Relaxed structures from a DFT study of Si2H6 adsorbed on Mo(110) precovered with 2.9 (CH3)3CN per nm²

They can include metastable forms and reference structures, such as a clean host or a free molecule. Learned potentials proposed many of the starting structures, and made any amorphous part.

A slab (C20H51Mo100N5Si2), relaxed in rev-vdW-DF2 with the first 50 atoms held:
178
Lattice="13.6343 0 0 -4.5448 12.8545 0 0 0 27.5" pbc="T T F"
Mo 0 0 6
Mo 2.727 0 6
Mo 5.454 0 6
Mo 8.181 0 6
Mo 10.907 0 6
Mo -0.909 2.571 6
Mo 1.818 2.571 6
Mo 4.545 2.571 6
Mo 7.272 2.571 6
Mo 9.998 2.571 6
Mo -1.818 5.142 6
Mo 0.909 5.142 6
Mo 3.636 5.142 6
Mo 6.363 5.142 6
Mo 9.089 5.142 6
Mo -2.727 7.713 6
Mo 0 7.713 6
Mo 2.727 7.713 6
Mo 5.454 7.713 6
Mo 8.181 7.713 6
Mo -3.636 10.284 6
Mo -0.909 10.284 6
Mo 1.818 10.284 6
Mo 4.545 10.284 6
Mo 7.272 10.284 6
Mo 0.909 1.286 8.226
Mo 3.636 1.286 8.226
Mo 6.363 1.286 8.226
Mo 9.089 1.286 8.226
Mo 11.816 1.286 8.226
Mo 0 3.856 8.226
Mo 2.727 3.856 8.226
Mo 5.454 3.856 8.226
Mo 8.181 3.856 8.226
Mo 10.907 3.856 8.226
Mo -0.909 6.427 8.226
Mo 1.818 6.427 8.226
Mo 4.545 6.427 8.226
Mo 7.272 6.427 8.226
Mo 9.999 6.427 8.226
Mo -1.818 8.998 8.226
Mo 0.909 8.998 8.226
Mo 3.636 8.998 8.226
Mo 6.363 8.998 8.226
Mo 9.089 8.998 8.226
Mo -2.727 11.569 8.226
Mo 0 11.569 8.226
Mo 2.727 11.569 8.226
Mo 5.454 11.569 8.226
Mo 8.181 11.569 8.226
Mo 1.821 2.574 10.396
Mo 10.011 2.574 10.428
Mo 11.809 5.124 10.418
Mo 5.467 7.716 10.448
Mo -3.629 10.295 10.441
Mo 1.833 10.275 10.394
Mo 7.28 10.265 10.444
Mo 2.728 0.011 10.457
Mo 8.184 0.01 10.467
Mo -0.9 2.563 10.462
Mo 4.537 2.574 10.463
Mo 7.282 2.564 10.465
Mo 0.903 5.133 10.477
Mo 3.64 5.148 10.481
Mo 6.35 5.125 10.452
Mo 9.077 5.141 10.464
Mo -2.721 7.713 10.478
Mo -0.003 7.705 10.468
Mo 2.74 7.718 10.477
Mo 8.177 7.715 10.475
Mo -0.899 10.28 10.462
Mo 4.542 10.284 10.458
Mo 0.922 12.847 10.463
Mo 6.364 12.85 10.488
Mo 9.083 12.852 10.469
Mo 0.935 1.308 12.62
Mo 3.625 1.271 12.578
Mo 6.335 1.295 12.648
Mo 2.725 3.806 12.648
Mo 5.508 3.844 12.644
Mo 10.921 3.839 12.573
Mo 0.007 3.872 12.578
Mo 8.19 3.873 12.581
Mo 1.809 6.431 12.606
Mo 10.088 6.37 12.579
Mo 0.933 9.025 12.636
Mo 3.632 8.972 12.592
Mo 6.341 9.013 12.629
Mo -2.671 11.509 12.584
Mo 2.712 11.531 12.627
Mo 5.522 11.512 12.585
Mo 0.014 11.563 12.569
Mo 9.095 1.263 12.665
Mo 11.771 1.315 12.657
Mo -0.913 6.428 12.668
Mo 4.533 6.4 12.669
Mo 7.288 6.437 12.655
Mo -1.837 9.008 12.652
Mo 9.099 9.019 12.663
Mo 8.22 11.603 12.67
N 7.684 0.277 13.922
N 13.2 0.406 13.938
N 4.094 4.746 13.95
N -0.424 8.048 13.94
N 7.732 8.058 13.931
H 5.07 11.867 15.247
C 7.758 0.145 15.408
H 1.913 0.429 15.435
C 13.361 0.466 15.425
H 0.473 2.516 15.384
H 2.539 3.048 15.425
C 4.02 4.635 15.444
H 1.457 6.869 15.445
C -0.372 8.021 15.433
C 7.771 8.061 15.425
H -3.388 11.671 15.42
H 4.96 2.678 15.509
H 1.83 4.681 15.532
H 7.143 5.963 15.487
H 5.59 8.271 15.518
H 8.946 9.892 15.549
H 3.619 10.853 15.46
H 9.367 1.609 15.596
H 12.351 2.387 15.614
H 6.116 4.032 15.593
H -0.818 5.892 15.617
H 8.89 6.206 15.648
H -2.261 6.929 15.6
H 9.911 8.397 15.572
H 1.724 8.63 15.555
H -1.904 9.57 15.626
H -0.238 10.184 15.648
H 1.385 11.832 15.576
H 5.673 0.731 15.708
H 7.732 2.3 15.738
H 3.534 6.75 15.663
H 6.482 9.794 15.655
H 7.598 11.54 15.721
C 4.097 11.797 15.767
C -3.477 12.694 15.828
H 11.254 0.22 15.857
C -0.316 1.931 15.881
C 5.124 3.684 15.923
C 2.67 4.051 15.867
H 5.245 6.353 15.911
C 7.907 6.62 15.931
C 1.072 7.805 15.886
C 6.491 8.733 15.945
C 8.978 8.858 15.925
C 8.354 1.43 15.998
C -1.225 6.859 15.961
C -0.884 9.358 15.984
C 1.809 12.765 15.98
C 4.223 6.006 16.086
C 7.659 12.574 16.09
H 10.44 4.131 16.376
H 4.295 11.758 16.851
H -3.384 12.635 16.925
H -0.175 2 16.972
H 5.127 3.617 17.024
H 2.618 3.952 16.964
H 7.809 6.584 17.027
H 1.134 7.716 16.983
H 6.437 8.672 17.044
H 8.996 8.886 17.027
H 8.42 1.354 17.095
H -1.234 6.858 17.063
H -0.896 9.342 17.086
H 1.85 12.689 17.078
H 4.061 5.953 17.175
H 7.785 12.551 17.185
Si 10.612 3.81 17.826
H 10.798 2.337 17.983
H 11.842 4.49 18.336
H 7.479 4.035 18.45
Si 8.754 4.477 19.093
H 8.71 5.962 19.253
H 8.829 3.869 20.456

A slab (C20H51Mo100N5Si2), relaxed in rev-vdW-DF2 with the first 50 atoms held:
178
Lattice="13.6343 0 0 -4.5448 12.8545 0 0 0 27.5" pbc="T T F"
Mo 0 0 6
Mo 2.727 0 6
Mo 5.454 0 6
Mo 8.181 0 6
Mo 10.907 0 6
Mo -0.909 2.571 6
Mo 1.818 2.571 6
Mo 4.545 2.571 6
Mo 7.272 2.571 6
Mo 9.998 2.571 6
Mo -1.818 5.142 6
Mo 0.909 5.142 6
Mo 3.636 5.142 6
Mo 6.363 5.142 6
Mo 9.089 5.142 6
Mo -2.727 7.713 6
Mo 0 7.713 6
Mo 2.727 7.713 6
Mo 5.454 7.713 6
Mo 8.181 7.713 6
Mo -3.636 10.284 6
Mo -0.909 10.284 6
Mo 1.818 10.284 6
Mo 4.545 10.284 6
Mo 7.272 10.284 6
Mo 0.909 1.286 8.226
Mo 3.636 1.286 8.226
Mo 6.363 1.286 8.226
Mo 9.089 1.286 8.226
Mo 11.816 1.286 8.226
Mo 0 3.856 8.226
Mo 2.727 3.856 8.226
Mo 5.454 3.856 8.226
Mo 8.181 3.856 8.226
Mo 10.907 3.856 8.226
Mo -0.909 6.427 8.226
Mo 1.818 6.427 8.226
Mo 4.545 6.427 8.226
Mo 7.272 6.427 8.226
Mo 9.999 6.427 8.226
Mo -1.818 8.998 8.226
Mo 0.909 8.998 8.226
Mo 3.636 8.998 8.226
Mo 6.363 8.998 8.226
Mo 9.089 8.998 8.226
Mo -2.727 11.569 8.226
Mo 0 11.569 8.226
Mo 2.727 11.569 8.226
Mo 5.454 11.569 8.226
Mo 8.181 11.569 8.226
Mo 1.82 2.586 10.398
Mo 10.016 2.575 10.433
Mo 6.334 5.129 10.444
Mo 11.795 5.133 10.427
Mo 5.456 7.713 10.445
Mo -3.638 10.308 10.437
Mo 1.824 10.287 10.381
Mo 7.276 10.261 10.44
Mo 2.723 0.02 10.46
Mo 8.19 0.011 10.465
Mo 10.912 0 10.489
Mo 13.625 0.002 10.466
Mo -0.9 2.565 10.467
Mo 4.535 2.571 10.466
Mo 7.282 2.563 10.461
Mo 0.903 5.142 10.483
Mo 9.078 5.145 10.465
Mo 3.635 5.151 10.487
Mo -0.002 7.697 10.466
Mo 2.729 7.713 10.484
Mo 8.181 7.707 10.466
Mo 10.904 7.715 10.487
Mo -0.905 10.287 10.461
Mo 4.544 10.28 10.464
Mo 0.921 12.851 10.463
Mo 0.926 1.318 12.625
Mo 3.617 1.276 12.571
Mo 5.508 3.835 12.633
Mo 0.001 3.864 12.565
Mo 8.193 3.858 12.563
Mo 10.903 3.856 12.569
Mo 7.265 6.43 12.624
Mo -1.862 9.048 12.602
Mo 3.629 8.982 12.581
Mo 6.303 9.021 12.598
Mo 0.948 9.055 12.614
Mo -2.695 11.526 12.59
Mo 2.695 11.549 12.622
Mo 5.514 11.521 12.593
Mo 0.011 11.567 12.571
Mo 6.345 1.298 12.654
Mo 9.107 1.264 12.667
Mo 11.785 1.3 12.669
Mo 2.714 3.845 12.651
Mo -0.956 6.44 12.663
Mo 4.522 6.4 12.689
Mo 10.03 6.409 12.671
Mo 1.749 6.471 12.689
Mo 9.081 9.011 12.658
Mo 8.19 11.564 12.674
N 7.717 0.262 13.925
N 13.254 0.329 13.938
N 8.605 7.418 13.937
N 0.325 7.551 13.932
N 4.132 4.723 13.952
H -1.663 8.963 15.035
H 6.248 7.854 15.158
H 5.074 11.765 15.229
H -0.18 9.916 15.34
H -3.218 11.611 15.324
C 7.818 0.134 15.409
C 13.427 0.304 15.425
H 1.979 0.42 15.406
C 4.063 4.616 15.444
C 8.392 7.482 15.415
C 0.128 7.754 15.402
H 7.24 9.32 15.369
H 0.377 2.405 15.528
H 4.569 2.505 15.512
H 2.305 3.342 15.465
H 1.933 5.079 15.479
H 7.527 5.473 15.45
H -1.544 6.354 15.495
H 3.578 10.825 15.465
H 9.512 1.505 15.581
H 5.987 3.587 15.565
H 4.079 6.793 15.628
H 2.004 8.831 15.647
C -0.727 9.006 15.631
H 7.86 11.249 15.632
H 1.39 11.914 15.619
H 5.776 0.826 15.747
H 12.27 2.122 15.731
H 7.92 2.293 15.712
C 7.11 8.276 15.702
H 9.688 9.214 15.671
H 9.264 5.528 15.784
C 4.104 11.747 15.761
C -3.363 12.612 15.779
H 6.811 12.675 15.848
C 4.948 3.457 15.914
C 2.624 4.318 15.87
H 0.025 5.619 15.868
H 5.641 6.008 15.938
H 10.492 7.643 15.937
C 8.489 1.39 15.983
C -0.365 1.726 15.975
C 8.312 6.051 15.965
C -0.577 6.529 15.998
H 2.117 7.09 15.995
C 1.87 12.826 16.009
C 4.561 5.913 16.082
C 1.477 7.973 16.095
C 9.562 8.202 16.09
C 7.809 12.265 16.052
H 10.829 3.925 16.646
H -1.029 9.095 16.688
H 6.868 8.286 16.777
H 4.315 11.704 16.843
H -3.251 12.505 16.871
H 4.955 3.4 17.015
H 2.535 4.285 16.968
H 8.106 6.055 17.047
H 8.547 1.324 17.081
H -0.234 1.73 17.07
H -0.761 6.676 17.075
H 7.945 12.2 17.144
H 1.93 12.754 17.108
H 4.357 5.92 17.166
H 1.326 8.169 17.169
H 9.381 8.291 17.174
Si 11.204 4.061 18.085
H -0.942 4.121 18.197
H 10.641 5.342 18.613
H 10.842 0.957 18.774
H 8.912 2.271 19.423
Si 10.404 2.262 19.358
H 10.932 2.354 20.752

A slab (C20H51Mo100N5Si2), relaxed in rev-vdW-DF2 with the first 50 atoms held:
178
Lattice="13.6343 0 0 -4.5448 12.8545 0 0 0 27.5" pbc="T T F"
Mo 0 0 6
Mo 2.727 0 6
Mo 5.454 0 6
Mo 8.181 0 6
Mo 10.907 0 6
Mo -0.909 2.571 6
Mo 1.818 2.571 6
Mo 4.545 2.571 6
Mo 7.272 2.571 6
Mo 9.998 2.571 6
Mo -1.818 5.142 6
Mo 0.909 5.142 6
Mo 3.636 5.142 6
Mo 6.363 5.142 6
Mo 9.089 5.142 6
Mo -2.727 7.713 6
Mo 0 7.713 6
Mo 2.727 7.713 6
Mo 5.454 7.713 6
Mo 8.181 7.713 6
Mo -3.636 10.284 6
Mo -0.909 10.284 6
Mo 1.818 10.284 6
Mo 4.545 10.284 6
Mo 7.272 10.284 6
Mo 0.909 1.286 8.226
Mo 3.636 1.286 8.226
Mo 6.363 1.286 8.226
Mo 9.089 1.286 8.226
Mo 11.816 1.286 8.226
Mo 0 3.856 8.226
Mo 2.727 3.856 8.226
Mo 5.454 3.856 8.226
Mo 8.181 3.856 8.226
Mo 10.907 3.856 8.226
Mo -0.909 6.427 8.226
Mo 1.818 6.427 8.226
Mo 4.545 6.427 8.226
Mo 7.272 6.427 8.226
Mo 9.999 6.427 8.226
Mo -1.818 8.998 8.226
Mo 0.909 8.998 8.226
Mo 3.636 8.998 8.226
Mo 6.363 8.998 8.226
Mo 9.089 8.998 8.226
Mo -2.727 11.569 8.226
Mo 0 11.569 8.226
Mo 2.727 11.569 8.226
Mo 5.454 11.569 8.226
Mo 8.181 11.569 8.226
Mo 1.822 2.573 10.397
Mo 10.011 2.575 10.426
Mo 11.809 5.124 10.417
Mo 5.468 7.716 10.45
Mo -3.63 10.295 10.442
Mo 1.832 10.275 10.393
Mo 7.281 10.267 10.446
Mo 2.728 0.012 10.458
Mo 8.185 0.011 10.465
Mo 13.628 -0.001 10.471
Mo -0.899 2.564 10.462
Mo 4.538 2.573 10.463
Mo 7.283 2.564 10.464
Mo 0.904 5.132 10.478
Mo 3.641 5.148 10.482
Mo 6.352 5.126 10.452
Mo 9.076 5.143 10.465
Mo -2.721 7.714 10.477
Mo -0.002 7.705 10.467
Mo 2.741 7.718 10.477
Mo 8.177 7.717 10.476
Mo -0.899 10.281 10.462
Mo 4.542 10.284 10.457
Mo 0.922 12.847 10.463
Mo 6.364 12.85 10.488
Mo 0.936 1.308 12.624
Mo 3.627 1.27 12.578
Mo 6.338 1.292 12.649
Mo 2.727 3.808 12.65
Mo 5.513 3.843 12.639
Mo 10.921 3.841 12.571
Mo 0.009 3.874 12.579
Mo 8.191 3.877 12.582
Mo 1.809 6.43 12.608
Mo 10.088 6.371 12.579
Mo 0.933 9.024 12.634
Mo 3.632 8.972 12.592
Mo 6.34 9.019 12.629
Mo -2.669 11.511 12.581
Mo 2.71 11.527 12.622
Mo 5.522 11.514 12.585
Mo 0.013 11.562 12.57
Mo 9.095 1.266 12.66
Mo 11.768 1.321 12.653
Mo -0.914 6.426 12.665
Mo 4.535 6.399 12.668
Mo 7.293 6.444 12.66
Mo -1.833 9.008 12.652
Mo 9.102 9.025 12.661
Mo 8.223 11.615 12.677
N 7.694 0.267 13.917
N 13.186 0.43 13.947
N 4.104 4.737 13.947
N -0.419 8.042 13.938
N 7.727 8.069 13.934
H 5.088 11.824 15.205
C 7.791 0.123 15.399
H 1.887 0.514 15.449
C 13.335 0.521 15.433
H 0.413 2.586 15.369
C 4.063 4.623 15.442
H 1.419 6.771 15.406
C -0.358 8 15.43
C 7.8 8.12 15.425
H 8.927 9.985 15.446
H 3.625 10.825 15.43
H 9.412 1.578 15.535
H 5.049 2.687 15.473
H 2.607 3.011 15.467
H 1.762 8.518 15.545
H 9.935 8.521 15.517
H -3.389 11.746 15.476
H 12.29 2.431 15.6
H 6.174 4.067 15.563
H 1.876 4.633 15.569
H -0.902 5.892 15.599
H 7.21 6.019 15.63
H 8.96 6.295 15.626
H -2.294 6.996 15.613
H 5.617 8.278 15.57
H 6.472 9.825 15.638
H 1.404 11.838 15.596
H 5.722 0.74 15.741
H 3.524 6.722 15.702
H -1.82 9.611 15.656
H -0.13 10.153 15.655
C 4.119 11.762 15.737
H 7.79 2.271 15.767
H 5.26 6.376 15.817
H 7.596 11.582 15.764
H 11.23 0.253 15.86
C -0.369 1.993 15.869
C 5.193 3.692 15.899
C 2.731 4.02 15.895
C 1.079 7.715 15.867
C 8.995 8.97 15.867
C -3.495 12.777 15.856
C 8.419 1.394 15.982
C 7.998 6.705 15.975
C -1.257 6.873 15.958
C 6.516 8.773 15.958
C -0.806 9.354 15.997
C 1.85 12.762 15.996
C 4.264 6 16.072
C 7.64 12.625 16.108
H 9.837 4.08 16.439
H 4.332 11.712 16.818
H -0.232 2.077 16.96
H 5.207 3.611 16.998
H 2.702 3.934 16.994
H 1.147 7.603 16.962
H 9.033 9.05 16.967
H -3.405 12.751 16.954
H 8.537 1.297 17.073
H 7.997 6.715 17.077
H -1.253 6.862 17.06
H 6.492 8.744 17.06
H -0.8 9.331 17.099
H 1.91 12.682 17.093
H 4.189 5.943 17.17
H 7.762 12.63 17.203
Si 10.024 4.045 17.921
H 10.854 2.853 18.278
H 10.761 5.274 18.345
H 7.099 5.091 18.748
H 7.254 2.678 18.823
Si 7.993 3.946 19.097
H 8.277 4.011 20.563

A slab (C20H51Mo100N5Si2), relaxed in rev-vdW-DF2 with the first 50 atoms held:
178
Lattice="13.6343 0 0 -4.5448 12.8545 0 0 0 27.5" pbc="T T F"
Mo 0 0 6
Mo 2.727 0 6
Mo 5.454 0 6
Mo 8.181 0 6
Mo 10.907 0 6
Mo -0.909 2.571 6
Mo 1.818 2.571 6
Mo 4.545 2.571 6
Mo 7.272 2.571 6
Mo 9.998 2.571 6
Mo -1.818 5.142 6
Mo 0.909 5.142 6
Mo 3.636 5.142 6
Mo 6.363 5.142 6
Mo 9.089 5.142 6
Mo -2.727 7.713 6
Mo 0 7.713 6
Mo 2.727 7.713 6
Mo 5.454 7.713 6
Mo 8.181 7.713 6
Mo -3.636 10.284 6
Mo -0.909 10.284 6
Mo 1.818 10.284 6
Mo 4.545 10.284 6
Mo 7.272 10.284 6
Mo 0.909 1.286 8.226
Mo 3.636 1.286 8.226
Mo 6.363 1.286 8.226
Mo 9.089 1.286 8.226
Mo 11.816 1.286 8.226
Mo 0 3.856 8.226
Mo 2.727 3.856 8.226
Mo 5.454 3.856 8.226
Mo 8.181 3.856 8.226
Mo 10.907 3.856 8.226
Mo -0.909 6.427 8.226
Mo 1.818 6.427 8.226
Mo 4.545 6.427 8.226
Mo 7.272 6.427 8.226
Mo 9.999 6.427 8.226
Mo -1.818 8.998 8.226
Mo 0.909 8.998 8.226
Mo 3.636 8.998 8.226
Mo 6.363 8.998 8.226
Mo 9.089 8.998 8.226
Mo -2.727 11.569 8.226
Mo 0 11.569 8.226
Mo 2.727 11.569 8.226
Mo 5.454 11.569 8.226
Mo 8.181 11.569 8.226
Mo 1.822 2.574 10.396
Mo 10.011 2.574 10.428
Mo 11.809 5.124 10.418
Mo 5.467 7.716 10.449
Mo -3.629 10.295 10.441
Mo 1.833 10.275 10.394
Mo 7.28 10.266 10.445
Mo 2.728 0.011 10.457
Mo 8.185 0.011 10.467
Mo -0.899 2.564 10.462
Mo 4.538 2.574 10.462
Mo 7.283 2.564 10.464
Mo 0.904 5.133 10.477
Mo 3.64 5.148 10.481
Mo 6.351 5.126 10.452
Mo 9.077 5.142 10.464
Mo -2.721 7.713 10.477
Mo -0.002 7.706 10.468
Mo 2.74 7.718 10.477
Mo 8.177 7.716 10.476
Mo -0.899 10.281 10.462
Mo 4.542 10.285 10.458
Mo 0.922 12.847 10.463
Mo 6.364 12.85 10.488
Mo 9.083 12.853 10.47
Mo 0.937 1.309 12.62
Mo 3.626 1.271 12.578
Mo 6.336 1.294 12.647
Mo 2.727 3.808 12.648
Mo 5.511 3.845 12.64
Mo 10.921 3.84 12.572
Mo 0.008 3.874 12.578
Mo 8.191 3.875 12.581
Mo 1.81 6.431 12.608
Mo 10.089 6.37 12.579
Mo 0.933 9.024 12.636
Mo 3.633 8.973 12.593
Mo 6.341 9.016 12.629
Mo -2.67 11.511 12.583
Mo 2.712 11.531 12.626
Mo 5.523 11.514 12.585
Mo 0.014 11.562 12.57
Mo 9.095 1.264 12.664
Mo 11.77 1.318 12.655
Mo -0.913 6.427 12.666
Mo 4.535 6.4 12.668
Mo 7.291 6.441 12.657
Mo -1.835 9.009 12.652
Mo 9.101 9.022 12.662
Mo 8.222 11.608 12.673
N 7.686 0.277 13.922
N 13.197 0.417 13.941
N 4.098 4.742 13.947
N -0.423 8.045 13.939
N 7.731 8.064 13.932
H 5.08 11.876 15.243
C 7.762 0.144 15.407
H 1.907 0.451 15.44
C 13.356 0.499 15.426
H 0.482 2.543 15.356
C 4.049 4.63 15.443
H 1.428 6.804 15.421
C -0.366 8.008 15.431
C 7.785 8.091 15.426
H 5.021 2.688 15.488
H 2.592 3.022 15.461
H 7.178 5.99 15.548
H 5.603 8.281 15.542
H 9.923 8.468 15.538
H 8.93 9.943 15.507
H 3.633 10.853 15.457
H -3.399 11.696 15.45
H 9.362 1.616 15.594
H 12.358 2.429 15.589
H 6.156 4.061 15.564
H 1.861 4.645 15.558
H -0.874 5.892 15.607
H -2.286 6.971 15.602
H 1.747 8.556 15.55
H -1.853 9.598 15.647
H 6.481 9.814 15.645
H 1.395 11.821 15.573
H 5.673 0.718 15.712
H 7.724 2.298 15.741
H 8.927 6.252 15.65
H 3.522 6.733 15.689
H -0.171 10.165 15.652
H 5.252 6.376 15.84
H 7.584 11.583 15.756
C 4.107 11.8 15.764
C -3.485 12.726 15.842
H 11.247 0.271 15.855
C -0.312 1.971 15.861
C 5.173 3.696 15.905
C 2.713 4.031 15.889
C 1.073 7.746 15.875
C 8.986 8.916 15.897
C 8.351 1.431 15.998
C 7.949 6.662 15.954
C -1.25 6.869 15.958
C 6.504 8.757 15.95
C -0.836 9.357 15.993
C 1.814 12.755 15.98
C 4.249 6.006 16.074
C 7.648 12.625 16.102
H 10.414 4.142 16.385
H 4.306 11.761 16.848
H -3.395 12.686 16.939
H -0.169 2.055 16.951
H 5.191 3.623 17.005
H 2.678 3.945 16.988
H 1.139 7.641 16.971
H 9.019 8.961 16.999
H 8.421 1.353 17.095
H 7.886 6.648 17.054
H -1.254 6.862 17.06
H 6.464 8.713 17.051
H -0.835 9.336 17.095
H 1.857 12.676 17.078
H 4.15 5.951 17.171
H 7.77 12.626 17.197
Si 10.587 3.814 17.834
H 10.806 2.344 17.98
H 7.446 3.989 18.432
H 11.8 4.518 18.353
Si 8.709 4.431 19.098
H 8.646 5.911 19.291
H 8.777 3.793 20.447
